Computed properties of Sc3SiS2 (Immm)

Sc3SiS2 was modelled from Sc3GeS2 (Immm; itself a constructed crystal) by replacing Ge by Si.

We optimised the atoms and lattice with plane-wave r2SCAN in our DFT code, keeping the symmetry. For comparison we relaxed it with the hybrid HSE06 (our DFT code), PBEsol (our DFT code) and the hybrid HSE12+SOC (our DFT code).

Computing times, on virtual CPUs of a shared AMD EPYC server
Method | k-points | One run
r2SCAN (our DFT code) | 10×10×10 | 56 s on 1 CPU
r2SCAN (VASP) | 10×10×10 | not given
PBEsol (our DFT code) | 10×10×10 | 35 s on 1 CPU
revTPSS (VASP) | 10×10×10 | not given
TM (VASP) | 10×10×10 | not given
HSE06 (our DFT code) | 10×10×10 | 36 s on 12 CPUs
HSE12+SOC (our DFT code) | 10×10×10 | 3.6 min on 16 CPUs
One run is the wall time to compute the 6-atom cell from scratch, at fixed geometry with those k-points, plus any analysis of its bands, orbitals and charges, which differs between methods.

The formation energy's elemental references include the S8 molecule. HSE06 tends to make a metal's bands too wide and its moments too large, so a GGA is often nearer to measurement. HSE12+SOC tends to make a metal's bands too wide and its moments too large, so a GGA is often nearer to measurement. HSE12 is a refit of the screened hybrid HSE06, with more exact exchange. The density of states is a broadened average over interpolated bands, and can be 20% or more from the value at the Fermi level itself. The k-mesh alone can make changes of about 3% in the density of states, so its trend here is hardly resolved.

Method | Formation energy (eV/atom) | Volume per atom (Å³) | Density of states within 0.4 eV of E_F (states/eV per atom)
r2SCAN | −1.735 | 18.70 | 0.31
HSE06 | −1.680 | 18.53 | 0.25
PBEsol | −1.617 | 17.96 | 0.33
HSE12+SOC | n/a | 18.50 | 0.23

It has no band gap in r2SCAN, and the states at the Fermi level are mainly Sc d. It has none in HSE06 or HSE12+SOC either.

At 0 K, the machine-learned potential SevenNet-0 finds no imaginary vibration in a supercell of 48 atoms.

The crystal is orthorhombic, Immm (No. 71), with a = 3.739 Å, b = 5.301 Å, c = 11.320 Å. Its sites are S 4j (1/2, 0, 0.1673); Sc 2a (0, 0, 0), 4i (0, 0, 0.3352); Si 2d (0, 1/2, 0).